Relaxed structures: Pmn21 Cu3PSe4(010) on R-3m RbLaO2(0001)

1 cell of Cu3PSe4(010) on 4 of RbLaO2(0001), with [001] along [1-100]; the film is strained by +1.4% and −2.5% in the plane and +1.0% along its normal. The learned potential PET-MAD placed the film on the substrate, for up to three pairs of terminations. DFT then relaxed up to 6 Å on each side of the interface, with the rest of the substrate held and the rest of the film rigid, and the same atoms of each slab alone.

The interface (24 Cu, 12 La, 24 O, 8 P, 12 Rb and 32 Se atoms), relaxed in r2SCAN+rVV10:
112
Lattice="-5.5835 -3.2237 0 3.7224 -6.4473 0 0 0 60.48" pbc="T T F"
Rb -0.196 -6.561 7.26
Rb -2.057 -3.338 7.26
O 1.744 -7.588 9.029
O -0.117 -4.365 9.029
O -1.809 -7.491 9.221
O -3.67 -4.267 9.221
La 1.859 -5.37 10.154
La -0.002 -2.147 10.154
La -0.02 -8.604 10.388
La -1.881 -5.38 10.388
O 1.795 -3.263 11.447
O -0.067 -0.04 11.447
O 0.04 -6.423 11.529
O -1.821 -3.199 11.529
Rb -1.861 -7.522 13.501
Rb -3.722 -4.298 13.501
Rb 0 -4.298 13.501
Rb -1.861 -1.075 13.501
O -1.861 -5.373 15.554
O 1.861 -5.373 15.554
O -3.722 -2.149 15.554
O 0 -2.149 15.554
La 0 -6.447 16.746
La -1.861 -3.224 16.746
La 1.861 -3.224 16.746
La 0 0 16.746
O -1.861 -7.522 17.937
O -3.722 -4.298 17.937
O 0 -4.298 17.937
O -1.861 -1.075 17.937
Rb -1.861 -5.373 19.991
Rb 1.861 -5.373 19.991
Rb -3.722 -2.149 19.991
Rb 0 -2.149 19.991
O -0.051 -6.47 21.967
O -1.911 -3.247 21.967
O -1.797 -9.627 22.064
O -3.657 -6.402 22.065
La 1.868 -7.511 23.1
La 0.007 -4.287 23.104
La -1.872 -7.521 23.359
La -3.734 -4.298 23.358
O 1.788 -5.411 24.261
O -0.077 -2.183 24.261
O 0.114 -8.522 24.447
O -1.741 -5.296 24.446
Rb 0.172 -6.343 26.228
Rb -1.7 -3.115 26.225
Se -2.507 -7.778 28.381
Se -4.313 -4.658 28.387
Cu 1.362 -5.694 29.423
Se -0.784 -4.721 29.377
Cu -0.567 -2.382 29.418
P -2.798 -5.866 29.569
Cu -1.125 -9.194 29.699
Se 1.049 -7.954 29.936
Cu 0.044 -4.235 31.586
Se -3.476 -6.265 31.713
Se -1.714 -9.546 31.994
P 1.864 -7.483 32.005
Cu -1.776 -7.376 32.956
Se 0.281 -6.206 33.045
Cu -3.589 -4.238 32.958
Se -1.546 -3.045 33.045
Se -2.522 -7.817 35.194
Se -4.348 -4.665 35.194
Cu 1.038 -5.86 35.29
Cu -0.864 -2.565 35.289
P -2.766 -5.855 36.309
Se -0.792 -4.716 36.284
Cu -0.916 -9.085 36.456
Se 1.168 -7.886 36.533
Se -3.487 -6.274 38.408
Cu 0.014 -4.251 38.483
P 1.889 -7.469 38.632
Se -1.721 -9.551 38.657
Cu -1.795 -7.401 39.65
Se 0.308 -6.28 39.747
Cu -3.614 -4.248 39.651
Se -1.591 -2.984 39.746
Se -2.522 -7.817 41.897
Se -4.348 -4.665 41.896
Cu 1.038 -5.86 41.993
Cu -0.864 -2.565 41.992
P -2.766 -5.855 43.012
Se -0.792 -4.716 42.987
Cu -0.916 -9.085 43.159
Se 1.168 -7.886 43.236
Se -3.487 -6.274 45.11
Cu 0.014 -4.251 45.185
P 1.889 -7.469 45.334
Se -1.721 -9.551 45.36
Cu -1.795 -7.401 46.353
Se 0.308 -6.28 46.449
Cu -3.614 -4.248 46.353
Se -1.591 -2.984 46.449
Se -2.522 -7.817 48.599
Se -4.348 -4.665 48.599
Cu 1.057 -5.875 48.686
Cu -0.878 -2.533 48.69
Se -0.813 -4.726 49.613
P -2.784 -5.864 49.651
Se 1.18 -7.87 49.963
Cu -0.912 -9.08 50.065
Se -3.589 -6.333 51.684
Cu -0.241 -4.4 51.89
P 1.911 -7.453 52.087
Se -1.699 -9.539 52.315
Cu -1.509 -7.198 52.276
Cu -3.297 -4.1 52.285
Se 0.378 -6.278 53.236
Se -1.557 -2.922 53.237

The strained slab of Pmn21 Cu3PSe4(010) alone (24 Cu, 8 P and 32 Se atoms), relaxed in r2SCAN+rVV10:
64
Lattice="-5.5835 -3.2237 0 3.7224 -6.4473 0 0 0 38.4" pbc="T T F"
Se -2.489 -7.78 6.823
Se -4.301 -4.644 6.825
Cu 1.305 -5.701 7.713
Se -0.807 -4.721 7.71
Cu -0.603 -2.403 7.711
P -2.785 -5.86 7.957
Cu -1.071 -9.168 8.14
Se 1.07 -7.934 8.334
Cu 0.027 -4.24 9.925
Se -3.478 -6.263 10.085
Se -1.732 -9.554 10.408
P 1.869 -7.475 10.384
Cu -1.781 -7.361 11.334
Cu -3.581 -4.246 11.335
Se 0.291 -6.205 11.411
Se -1.543 -3.031 11.41
Se -2.524 -7.819 13.57
Se -4.349 -4.666 13.57
Cu 1.036 -5.862 13.667
Cu -0.866 -2.566 13.666
P -2.768 -5.856 14.686
Se -0.793 -4.717 14.661
Cu -0.917 -9.087 14.833
Se 1.166 -7.887 14.91
Se -3.488 -6.275 16.785
Cu 0.013 -4.252 16.859
Se -1.723 -9.552 17.034
P 1.887 -7.47 17.009
Cu -1.797 -7.402 18.027
Cu -3.616 -4.249 18.027
Se 0.306 -6.281 18.123
Se -1.593 -2.986 18.123
Se -2.524 -7.819 20.273
Se -4.349 -4.666 20.273
Cu 1.036 -5.862 20.369
Cu -0.866 -2.566 20.368
P -2.768 -5.856 21.388
Se -0.793 -4.717 21.363
Cu -0.917 -9.087 21.536
Se 1.166 -7.887 21.612
Se -3.488 -6.275 23.487
Cu 0.013 -4.252 23.562
Se -1.723 -9.552 23.736
P 1.887 -7.47 23.711
Cu -1.797 -7.402 24.729
Cu -3.616 -4.249 24.73
Se 0.306 -6.281 24.826
Se -1.593 -2.986 24.826
Se -2.524 -7.819 26.976
Se -4.349 -4.666 26.976
Cu 1.055 -5.877 27.063
Cu -0.879 -2.534 27.067
P -2.786 -5.865 28.028
Se -0.815 -4.728 27.989
Se 1.179 -7.871 28.34
Cu -0.913 -9.082 28.442
Se -3.59 -6.334 30.061
Cu -0.243 -4.401 30.267
P 1.909 -7.454 30.463
Se -1.7 -9.54 30.691
Cu -1.511 -7.199 30.652
Cu -3.299 -4.101 30.662
Se 0.376 -6.28 31.612
Se -1.558 -2.923 31.613
